Relaxed structures from a DFT study of Ti on Ga's site at the coherent twin boundary on (111) in GaSb (F-43m)

They can include metastable forms and reference structures, such as a clean host or a free molecule. Learned potentials proposed many of the starting structures, and made any amorphous part.

A guest at one site (Ga119Sb120Ti, charge +1), relaxed in r2SCAN:
240
Lattice="13.009 -7.5107 0 0 15.0215 0 0 0 35.4334" pbc="T T T"
Sb 6.506 -3.756 2.632
Sb 10.832 -3.75 2.629
Sb 4.342 -0.004 2.63
Sb 8.674 -0.001 2.632
Sb 2.168 3.763 2.63
Sb 6.514 3.761 2.629
Sb 10.839 3.754 2.632
Sb 0 7.513 2.632
Sb 4.336 7.513 2.632
Sb 8.671 7.51 2.632
Sb 13.002 7.507 2.63
Sb 2.168 11.255 2.629
Ga 13.004 -5.004 3.486
Ga 6.511 -1.255 3.516
Ga 10.844 -1.248 3.516
Ga 4.343 2.508 3.485
Ga 8.675 2.5 3.517
Ga 13.006 2.504 3.517
Ga 2.169 6.266 3.516
Ga 6.503 6.263 3.517
Ga 10.835 6.256 3.516
Ga 4.341 10.015 3.517
Ga 8.672 10.011 3.517
Ga 2.168 13.763 3.486
Sb 8.666 -5.003 6.172
Sb 12.983 -4.993 6.166
Sb 6.511 -1.256 6.171
Sb 10.835 -1.246 6.171
Sb 4.364 2.519 6.166
Sb 8.681 2.507 6.172
Sb 2.168 6.266 6.171
Sb 6.512 6.264 6.172
Sb 10.834 6.255 6.171
Sb 0.001 10.006 6.172
Sb 4.338 10.006 6.172
Sb 2.168 13.741 6.166
Ga 8.677 -2.505 7.078
Ga 13.006 -2.47 7.082
Ga 6.536 1.237 7.083
Ti 2.169 1.253 7.085
Ga 10.842 1.252 7.08
Ga 4.34 5.041 7.083
Ga 8.669 5.005 7.078
Ga 12.981 4.988 7.083
Ga 10.81 8.748 7.083
Ga 2.169 8.767 7.078
Ga 6.505 8.763 7.08
Ga 4.364 12.498 7.082
Sb 8.671 -2.503 9.745
Sb 13.005 -2.497 9.748
Sb 6.512 1.252 9.749
Sb 10.84 1.251 9.745
Sb 4.34 5.014 9.749
Sb 8.674 5.008 9.745
Sb 13.005 5 9.749
Sb 2.168 8.761 9.745
Sb 6.504 8.762 9.745
Sb 10.833 8.762 9.749
Sb 4.34 12.511 9.748
Sb 2.168 1.251 9.768
Ga 8.665 -5.003 10.641
Ga 6.505 -1.253 10.64
Ga 10.833 -1.249 10.641
Ga 8.678 2.508 10.642
Ga 2.167 6.26 10.64
Ga 6.511 6.262 10.642
Ga 10.839 6.258 10.64
Ga 0 10.005 10.641
Ga 4.335 10.006 10.641
Ga 12.978 -4.99 10.655
Ga 4.366 2.52 10.655
Ga 2.168 13.734 10.655
Sb 8.671 -5.007 13.289
Sb 2.169 -1.253 13.301
Sb 6.506 -1.253 13.287
Sb 10.84 -1.25 13.288
Sb -0.001 2.504 13.301
Sb 4.338 2.504 13.301
Sb 8.675 2.503 13.289
Sb 2.168 6.26 13.288
Sb 6.506 6.261 13.289
Sb 10.84 6.258 13.288
Sb -0.001 10.012 13.289
Sb 4.338 10.013 13.289
Ga 6.503 -3.755 14.174
Ga 10.833 -3.752 14.174
Ga 4.34 -0.003 14.177
Ga 8.672 0 14.174
Ga 2.168 3.76 14.176
Ga 6.511 3.759 14.175
Ga 10.842 3.755 14.175
Ga 0 7.509 14.175
Ga 4.336 7.509 14.174
Ga 8.673 7.511 14.175
Ga 13.004 7.508 14.176
Ga 2.168 11.258 14.174
Sb 6.505 -3.755 16.825
Sb 10.841 -3.755 16.825
Sb 0 0 16.827
Sb 4.337 0 16.827
Sb 8.673 0 16.825
Sb 2.168 3.756 16.827
Sb 6.505 3.755 16.826
Sb 10.841 3.755 16.825
Sb 0 7.51 16.825
Sb 4.336 7.511 16.825
Sb 8.673 7.511 16.825
Sb 2.168 11.266 16.826
Ga 10.84 -6.259 17.709
Ga 4.336 -2.505 17.709
Ga 8.672 -2.504 17.709
Ga 2.168 1.251 17.709
Ga 6.505 1.252 17.709
Ga 10.84 1.251 17.708
Ga -0.001 5.007 17.709
Ga 4.337 5.007 17.71
Ga 8.673 5.007 17.709
Ga 2.168 8.761 17.709
Ga 6.504 8.762 17.708
Ga 0 12.517 17.71
Sb 10.841 -6.259 20.361
Sb 4.336 -2.504 20.361
Sb 8.673 -2.504 20.361
Sb 2.168 1.252 20.361
Sb 6.505 1.252 20.361
Sb 10.841 1.252 20.36
Sb 0 5.007 20.361
Sb 4.337 5.007 20.361
Sb 8.673 5.007 20.361
Sb 2.168 8.762 20.361
Sb 6.505 8.762 20.36
Sb 0 12.517 20.361
Ga 8.672 -5.008 21.243
Ga 2.168 -1.252 21.243
Ga 6.504 -1.252 21.243
Ga 10.84 -1.252 21.243
Ga 0 2.503 21.243
Ga 4.336 2.503 21.243
Ga 8.673 2.503 21.243
Ga 2.168 6.258 21.243
Ga 6.504 6.259 21.243
Ga 10.841 6.259 21.243
Ga -0.001 10.013 21.243
Ga 4.336 10.013 21.243
Sb 8.673 -5.007 23.895
Sb 2.168 -1.252 23.895
Sb 6.505 -1.252 23.894
Sb 10.841 -1.252 23.895
Sb 0 2.503 23.895
Sb 4.336 2.503 23.895
Sb 8.673 2.504 23.895
Sb 2.168 6.259 23.894
Sb 6.505 6.259 23.895
Sb 10.841 6.259 23.894
Sb 0 10.014 23.895
Sb 4.336 10.014 23.895
Ga 6.504 -3.756 24.78
Ga 10.84 -3.756 24.78
Ga -0.001 -0.001 24.781
Ga 4.336 -0.001 24.781
Ga 8.672 0 24.78
Ga 2.168 3.755 24.781
Ga 6.504 3.755 24.78
Ga 10.84 3.755 24.78
Ga -0.001 7.51 24.78
Ga 4.336 7.51 24.78
Ga 8.672 7.51 24.78
Ga 2.168 11.265 24.78
Sb 6.505 -3.755 27.452
Sb 10.842 -3.755 27.452
Sb 0.001 0 27.453
Sb 4.337 0 27.453
Sb 8.674 0 27.452
Sb 2.169 3.756 27.453
Sb 6.505 3.756 27.452
Sb 10.842 3.756 27.452
Sb 0.001 7.511 27.452
Sb 4.337 7.511 27.452
Sb 8.673 7.511 27.452
Sb 2.169 11.267 27.452
Ga 8.674 -5.007 28.336
Ga 2.17 -1.251 28.337
Ga 6.506 -1.251 28.337
Ga 10.842 -1.251 28.336
Ga 0.001 2.504 28.337
Ga 4.338 2.504 28.337
Ga 8.674 2.504 28.336
Ga 2.17 6.26 28.337
Ga 6.506 6.26 28.336
Ga 10.842 6.259 28.337
Ga 0.001 10.015 28.336
Ga 4.338 10.015 28.336
Sb 8.673 -5.007 30.989
Sb 2.168 -1.252 30.99
Sb 6.505 -1.252 30.99
Sb 10.841 -1.252 30.989
Sb 0 2.504 30.99
Sb 4.336 2.504 30.99
Sb 8.673 2.504 30.989
Sb 2.168 6.259 30.99
Sb 6.505 6.259 30.989
Sb 10.841 6.259 30.99
Sb 0 10.014 30.989
Sb 4.337 10.014 30.989
Ga 10.841 -6.259 31.868
Ga 4.337 -2.503 31.868
Ga 8.674 -2.504 31.869
Ga 2.169 1.252 31.869
Ga 6.505 1.252 31.868
Ga 10.842 1.252 31.869
Ga 0.001 5.008 31.868
Ga 4.337 5.008 31.868
Ga 8.673 5.007 31.869
Ga 2.169 8.764 31.869
Ga 6.505 8.763 31.869
Ga 0.001 12.518 31.868
Sb 10.839 -6.259 34.526
Sb 4.338 -2.504 34.526
Sb 8.672 -2.503 34.526
Sb 2.168 1.252 34.527
Sb 6.506 1.251 34.526
Sb 10.841 1.252 34.526
Sb 0 5.009 34.526
Sb 4.337 5.009 34.526
Sb 8.674 5.008 34.527
Sb 2.169 8.762 34.527
Sb 6.505 8.763 34.526
Sb -0.001 12.517 34.526
Ga 6.506 -3.756 35.408
Ga 10.843 -3.755 35.402
Ga 0 0 35.402
Ga 4.338 0 35.403
Ga 8.675 0 35.407
Ga 2.169 3.757 35.403
Ga 6.505 3.755 35.402
Ga 10.841 3.754 35.408
Ga 0 7.513 35.408
Ga 4.338 7.513 35.408
Ga 8.672 7.511 35.408
Ga 2.169 11.268 35.402

A guest at one site (Ga119Sb120Ti, charge +1), relaxed in r2SCAN:
240
Lattice="13.009 -7.5107 0 0 15.0215 0 0 0 35.4334" pbc="T T T"
Sb 6.505 -3.756 2.634
Sb 10.841 -3.755 2.634
Sb 0 0 2.633
Sb 4.336 0 2.633
Sb 8.673 0 2.633
Sb 2.169 3.755 2.633
Sb 6.504 3.755 2.633
Sb 10.841 3.755 2.634
Sb 0 7.511 2.634
Sb 4.337 7.511 2.633
Sb 8.673 7.511 2.634
Sb 2.168 11.266 2.635
Ga 8.673 -5.007 3.515
Ga 2.169 -1.251 3.511
Ga 6.505 -1.251 3.511
Ga 10.842 -1.252 3.514
Ga 0.001 2.503 3.511
Ga 4.337 2.504 3.513
Ga 8.673 2.503 3.511
Ga 2.17 6.259 3.511
Ga 6.504 6.259 3.511
Ga 10.841 6.259 3.514
Ga 0.001 10.015 3.515
Ga 4.337 10.015 3.514
Sb 8.672 -5.008 6.171
Sb 12.999 -5.003 6.171
Sb 6.505 -1.263 6.171
Sb 10.838 -1.251 6.17
Sb 4.336 2.503 6.173
Sb 8.681 2.508 6.171
Sb 2.159 6.264 6.171
Sb 6.513 6.264 6.171
Sb 10.842 6.26 6.17
Sb -0.001 10.014 6.171
Sb 4.336 10.011 6.17
Sb 2.167 13.759 6.171
Ga 2.156 1.245 7.035
Ga 6.517 1.245 7.034
Ga 4.337 5.021 7.033
Ga 8.676 -2.506 7.06
Ga 13.004 -2.501 7.06
Ga 10.845 1.25 7.061
Ga 8.678 5.01 7.06
Ga 13.006 5.004 7.061
Ga 2.168 8.767 7.061
Ga 6.505 8.767 7.061
Ga 10.837 8.761 7.061
Ga 4.337 12.512 7.06
Sb 8.682 -2.512 9.733
Sb 13.003 -2.5 9.733
Sb 2.123 1.225 9.729
Sb 6.549 1.226 9.728
Sb 10.852 1.246 9.734
Sb 8.68 5.011 9.732
Sb 12.999 5 9.733
Sb 4.336 5.058 9.727
Sb 2.166 8.775 9.733
Sb 6.505 8.775 9.734
Sb 10.83 8.758 9.734
Sb 4.336 12.511 9.732
Ga 8.672 -5.007 10.642
Ga 12.97 -4.992 10.645
Ga 6.511 -1.293 10.645
Ga 10.837 -1.251 10.639
Ti 4.336 2.503 10.582
Ga 8.711 2.519 10.644
Ga 2.137 6.285 10.645
Ga 6.537 6.284 10.644
Ga 10.845 6.261 10.64
Ga 0 10.014 10.642
Ga 4.336 10.011 10.639
Ga 2.162 13.728 10.645
Sb 8.672 -5.008 13.288
Sb 13.001 -5.011 13.291
Sb 6.511 -1.256 13.291
Sb 10.841 -1.253 13.287
Sb 4.336 2.503 13.281
Sb 8.679 2.5 13.29
Sb 2.167 6.266 13.291
Sb 6.504 6.266 13.291
Sb 10.839 6.258 13.287
Sb -0.001 10.014 13.288
Sb 4.335 10.015 13.287
Sb 2.161 13.765 13.291
Ga 10.834 -3.753 14.179
Ga 4.335 -0.026 14.181
Ga 8.676 -0.003 14.178
Ga 13.003 0.002 14.178
Ga 2.145 3.767 14.18
Ga 6.525 3.767 14.181
Ga 10.844 3.758 14.178
Ga 4.335 7.516 14.178
Ga 8.677 7.512 14.178
Ga 13.003 7.507 14.179
Ga 2.167 11.259 14.179
Ga 6.503 11.26 14.178
Sb 6.505 -3.756 16.828
Sb 10.839 -3.756 16.828
Sb 4.336 0.001 16.83
Sb 8.674 -0.001 16.828
Sb 2.169 3.754 16.83
Sb 6.503 3.754 16.83
Sb 10.842 3.754 16.828
Sb 0 7.512 16.828
Sb 4.336 7.513 16.828
Sb 8.672 7.512 16.828
Sb 13.007 7.509 16.828
Sb 2.166 11.265 16.828
Ga 10.84 -6.259 17.715
Ga 8.671 -2.504 17.715
Ga 13.004 -2.502 17.71
Ga 2.164 1.249 17.712
Ga 6.507 1.249 17.712
Ga 10.84 1.251 17.714
Ga 4.335 5.01 17.712
Ga 8.676 5.009 17.71
Ga 2.167 8.762 17.715
Ga 6.504 8.762 17.715
Ga -0.001 12.517 17.715
Ga 4.335 12.513 17.71
Sb 10.84 -6.259 20.365
Sb 4.336 -2.502 20.362
Sb 8.673 -2.504 20.365
Sb 2.168 1.252 20.363
Sb 6.504 1.252 20.363
Sb 10.841 1.251 20.365
Sb 0.001 5.006 20.362
Sb 4.336 5.007 20.363
Sb 8.671 5.006 20.362
Sb 2.168 8.763 20.365
Sb 6.504 8.763 20.365
Sb -0.001 12.517 20.365
Ga 8.672 -5.008 21.249
Ga 2.167 -1.252 21.247
Ga 6.504 -1.252 21.247
Ga 10.841 -1.253 21.246
Ga -0.001 2.503 21.247
Ga 4.335 2.503 21.247
Ga 8.672 2.503 21.247
Ga 2.168 6.259 21.247
Ga 6.503 6.259 21.247
Ga 10.839 6.258 21.246
Ga -0.001 10.014 21.249
Ga 4.336 10.015 21.246
Sb 8.673 -5.007 23.899
Sb 2.168 -1.252 23.897
Sb 6.504 -1.252 23.897
Sb 10.842 -1.252 23.897
Sb 0 2.504 23.897
Sb 4.336 2.503 23.897
Sb 8.673 2.504 23.897
Sb 2.168 6.259 23.897
Sb 6.504 6.259 23.897
Sb 10.84 6.258 23.897
Sb 0 10.014 23.899
Sb 4.336 10.015 23.897
Ga 6.504 -3.756 24.785
Ga 10.84 -3.756 24.785
Ga -0.001 -0.001 24.784
Ga 4.336 0 24.785
Ga 8.672 -0.001 24.783
Ga 2.168 3.755 24.785
Ga 6.504 3.755 24.785
Ga 10.84 3.755 24.785
Ga 0 7.51 24.785
Ga 4.336 7.511 24.784
Ga 8.672 7.51 24.785
Ga 2.167 11.266 24.785
Sb 6.505 -3.755 27.456
Sb 10.842 -3.755 27.456
Sb 0.001 0 27.455
Sb 4.337 0 27.455
Sb 8.674 0 27.455
Sb 2.169 3.756 27.455
Sb 6.505 3.756 27.455
Sb 10.842 3.756 27.456
Sb 0.001 7.511 27.456
Sb 4.337 7.511 27.455
Sb 8.674 7.511 27.456
Sb 2.169 11.267 27.456
Ga 8.674 -5.006 28.341
Ga 2.169 -1.251 28.341
Ga 6.506 -1.251 28.341
Ga 10.842 -1.251 28.341
Ga 0.002 2.504 28.341
Ga 4.338 2.504 28.341
Ga 8.674 2.504 28.341
Ga 2.17 6.26 28.341
Ga 6.506 6.26 28.341
Ga 10.843 6.26 28.341
Ga 0.002 10.015 28.341
Ga 4.338 10.015 28.341
Sb 8.673 -5.007 30.993
Sb 2.168 -1.252 30.993
Sb 6.505 -1.252 30.993
Sb 10.841 -1.252 30.993
Sb 0 2.503 30.993
Sb 4.337 2.504 30.992
Sb 8.673 2.503 30.993
Sb 2.169 6.259 30.993
Sb 6.505 6.259 30.993
Sb 10.841 6.259 30.993
Sb 0 10.014 30.993
Sb 4.337 10.014 30.993
Ga 10.842 -6.259 31.873
Ga 4.337 -2.503 31.872
Ga 8.674 -2.503 31.873
Ga 2.169 1.252 31.873
Ga 6.505 1.252 31.873
Ga 10.842 1.252 31.873
Ga 0.001 5.008 31.872
Ga 4.337 5.007 31.873
Ga 8.674 5.008 31.872
Ga 2.169 8.763 31.873
Ga 6.506 8.763 31.873
Ga 0.001 12.518 31.873
Sb 10.841 -6.259 34.53
Sb 4.337 -2.504 34.529
Sb 8.673 -2.504 34.53
Sb 2.169 1.252 34.529
Sb 6.505 1.252 34.529
Sb 10.841 1.252 34.53
Sb 0 5.007 34.529
Sb 4.337 5.007 34.529
Sb 8.673 5.007 34.529
Sb 2.168 8.763 34.53
Sb 6.505 8.763 34.53
Sb 0 12.518 34.53
Ga 6.505 -3.754 35.41
Ga 10.842 -3.755 35.41
Ga 0.001 0 35.409
Ga 4.337 0 35.408
Ga 8.673 0 35.409
Ga 2.169 3.756 35.408
Ga 6.506 3.756 35.408
Ga 10.841 3.755 35.41
Ga 0.001 7.511 35.41
Ga 4.337 7.511 35.409
Ga 8.673 7.511 35.41
Ga 2.169 11.267 35.41

A guest at one site (Ga119Sb120Ti, charge +1), relaxed in r2SCAN:
240
Lattice="13.009 -7.5107 0 0 15.0215 0 0 0 35.4334" pbc="T T T"
Sb 10.833 -3.751 2.634
Sb 4.336 -0.035 2.627
Sb 8.679 -0.004 2.633
Sb 13.002 0.006 2.634
Sb 2.138 3.773 2.628
Sb 6.536 3.773 2.628
Sb 10.849 3.759 2.634
Sb 4.337 7.518 2.633
Sb 8.68 7.516 2.634
Sb 13.002 7.507 2.633
Sb 2.168 11.257 2.634
Sb 6.507 11.257 2.634
Ga 8.673 -5.007 3.538
Ga 12.977 -5.022 3.54
Ga 6.533 -1.272 3.539
Ga 10.845 -1.253 3.535
Ti 4.337 2.504 3.527
Ga 8.705 2.489 3.54
Ga 2.165 6.294 3.539
Ga 6.508 6.294 3.54
Ga 10.837 6.256 3.536
Ga 0.001 10.015 3.538
Ga 4.337 10.019 3.535
Ga 2.14 13.749 3.54
Sb 8.674 -5.006 6.186
Sb 13.004 -5.003 6.188
Sb 6.504 -1.259 6.188
Sb 10.841 -1.251 6.184
Sb 4.337 2.504 6.212
Sb 8.68 2.508 6.188
Sb 2.162 6.262 6.188
Sb 6.512 6.262 6.189
Sb 10.842 6.26 6.184
Sb 0.001 10.015 6.186
Sb 4.337 10.013 6.184
Sb 2.17 13.763 6.188
Ga 8.679 -2.505 7.08
Ga 13.005 -2.5 7.082
Ga 2.141 1.236 7.094
Ga 6.534 1.236 7.094
Ga 10.847 1.25 7.08
Ga 4.337 5.041 7.094
Ga 8.679 5.011 7.083
Ga 13.006 5.006 7.08
Ga 2.17 8.768 7.08
Ga 6.506 8.768 7.08
Ga 10.838 8.76 7.08
Ga 4.338 12.513 7.082
Sb 8.673 -2.505 9.747
Sb 13.006 -2.503 9.749
Sb 10.842 1.251 9.747
Sb 8.675 5.008 9.749
Sb 2.167 8.763 9.747
Sb 6.505 8.763 9.747
Sb 10.839 8.762 9.747
Sb -0.001 12.517 9.747
Sb 4.336 12.515 9.749
Sb 2.166 1.25 9.757
Sb 6.506 1.25 9.757
Sb 4.336 5.009 9.757
Ga 8.672 -5.008 10.638
Ga 13.002 -5.005 10.638
Ga 6.504 -1.259 10.638
Ga 10.838 -1.251 10.638
Ga 4.335 2.503 10.64
Ga 8.677 2.506 10.638
Ga 2.162 6.261 10.638
Ga 6.509 6.261 10.638
Ga 10.842 6.259 10.638
Ga -0.001 10.014 10.638
Ga 4.335 10.011 10.638
Ga 2.167 13.763 10.638
Sb 8.673 -5.007 13.286
Sb 2.168 -1.252 13.286
Sb 6.505 -1.252 13.286
Sb 10.841 -1.252 13.286
Sb 0 2.503 13.286
Sb 4.337 2.504 13.288
Sb 8.673 2.503 13.286
Sb 2.169 6.259 13.286
Sb 6.504 6.259 13.286
Sb 10.841 6.259 13.286
Sb 0 10.014 13.286
Sb 4.337 10.014 13.286
Ga 6.504 -3.756 14.169
Ga 10.84 -3.755 14.169
Ga -0.001 0 14.169
Ga 4.336 -0.001 14.169
Ga 8.673 0 14.169
Ga 2.167 3.755 14.169
Ga 6.505 3.756 14.169
Ga 10.841 3.755 14.169
Ga -0.001 7.511 14.169
Ga 4.336 7.511 14.169
Ga 8.673 7.511 14.169
Ga 2.168 11.265 14.169
Sb 6.505 -3.755 16.821
Sb 10.841 -3.755 16.821
Sb 0 0 16.821
Sb 4.336 0 16.821
Sb 8.673 0 16.821
Sb 2.168 3.755 16.821
Sb 6.505 3.755 16.821
Sb 10.841 3.755 16.821
Sb 0 7.511 16.821
Sb 4.336 7.511 16.821
Sb 8.673 7.511 16.821
Sb 2.168 11.266 16.821
Ga 10.84 -6.259 17.703
Ga 4.336 -2.504 17.704
Ga 8.672 -2.504 17.704
Ga 2.168 1.251 17.704
Ga 6.504 1.251 17.704
Ga 10.84 1.251 17.704
Ga 0 5.007 17.704
Ga 4.336 5.007 17.704
Ga 8.672 5.007 17.704
Ga 2.168 8.762 17.704
Ga 6.504 8.762 17.704
Ga 0 12.517 17.703
Sb 10.841 -6.259 20.357
Sb 4.336 -2.504 20.357
Sb 8.673 -2.504 20.357
Sb 2.168 1.252 20.357
Sb 6.504 1.252 20.357
Sb 10.841 1.252 20.357
Sb 0 5.007 20.357
Sb 4.336 5.007 20.357
Sb 8.673 5.007 20.357
Sb 2.168 8.762 20.357
Sb 6.505 8.762 20.357
Sb 0 12.518 20.357
Ga 8.672 -5.008 21.238
Ga 2.168 -1.252 21.238
Ga 6.504 -1.252 21.238
Ga 10.84 -1.252 21.238
Ga -0.001 2.503 21.238
Ga 4.336 2.503 21.238
Ga 8.672 2.503 21.238
Ga 2.168 6.258 21.238
Ga 6.504 6.258 21.238
Ga 10.84 6.259 21.238
Ga -0.001 10.014 21.238
Ga 4.336 10.014 21.238
Sb 8.673 -5.007 23.891
Sb 2.168 -1.252 23.891
Sb 6.505 -1.252 23.891
Sb 10.841 -1.252 23.891
Sb 0 2.503 23.891
Sb 4.336 2.503 23.891
Sb 8.673 2.503 23.891
Sb 2.168 6.259 23.891
Sb 6.505 6.259 23.891
Sb 10.841 6.259 23.891
Sb 0 10.014 23.891
Sb 4.336 10.014 23.891
Ga 6.504 -3.756 24.776
Ga 10.84 -3.756 24.776
Ga -0.001 0 24.776
Ga 4.336 -0.001 24.776
Ga 8.672 0 24.776
Ga 2.168 3.755 24.776
Ga 6.504 3.755 24.776
Ga 10.84 3.755 24.776
Ga -0.001 7.51 24.776
Ga 4.336 7.51 24.776
Ga 8.672 7.51 24.776
Ga 2.168 11.266 24.776
Sb 6.505 -3.755 27.449
Sb 10.841 -3.755 27.449
Sb 4.337 0 27.45
Sb 2.169 3.756 27.45
Sb 6.505 3.756 27.45
Sb 10.842 3.756 27.45
Sb 0.001 7.511 27.449
Sb 8.674 7.511 27.45
Sb 2.169 11.266 27.449
Sb 0 0 27.45
Sb 8.674 0 27.45
Sb 4.337 7.512 27.45
Ga 8.674 -5.006 28.334
Ga 2.17 -1.251 28.333
Ga 6.506 -1.251 28.333
Ga 10.843 -1.251 28.334
Ga 0.001 2.504 28.333
Ga 4.338 2.504 28.333
Ga 8.674 2.504 28.333
Ga 2.169 6.26 28.333
Ga 6.506 6.26 28.333
Ga 10.842 6.259 28.334
Ga 0.001 10.015 28.334
Ga 4.338 10.016 28.334
Sb 8.673 -5.007 30.988
Sb 13.007 -5.008 30.987
Sb 6.506 -1.253 30.987
Sb 10.84 -1.251 30.988
Sb 4.336 2.504 30.987
Sb 8.674 2.503 30.987
Sb 2.168 6.261 30.987
Sb 6.505 6.261 30.987
Sb 10.842 6.259 30.988
Sb 0 10.014 30.988
Sb 4.336 10.014 30.988
Sb 2.167 13.768 30.987
Ga 10.84 -6.259 31.869
Ga 4.337 -2.502 31.863
Ga 8.674 -2.504 31.868
Ga 2.168 1.252 31.862
Ga 6.506 1.252 31.862
Ga 10.843 1.252 31.868
Ga 0.002 5.007 31.863
Ga 4.337 5.008 31.862
Ga 8.672 5.007 31.863
Ga 2.168 8.764 31.868
Ga 6.506 8.764 31.868
Ga 0 12.517 31.868
Sb 8.674 -2.504 34.526
Sb 13 -2.498 34.523
Sb 2.161 1.248 34.523
Sb 6.511 1.248 34.524
Sb 10.842 1.251 34.526
Sb 4.336 5.015 34.524
Sb 8.682 5.012 34.523
Sb 13.007 5.006 34.526
Sb 2.168 8.764 34.526
Sb 6.504 8.764 34.526
Sb 10.839 8.762 34.526
Sb 4.336 12.507 34.523
Ga 6.509 -3.755 35.411
Ga 10.84 -3.759 35.411
Ga 4.337 -0.005 35.379
Ga 8.679 -0.003 35.41
Ga 2.164 3.758 35.379
Ga 6.51 3.758 35.379
Ga 10.843 3.752 35.411
Ga 0.003 7.515 35.411
Ga 4.337 7.518 35.41
Ga 8.671 7.515 35.411
Ga 13.003 7.507 35.41
Ga 2.165 11.267 35.411
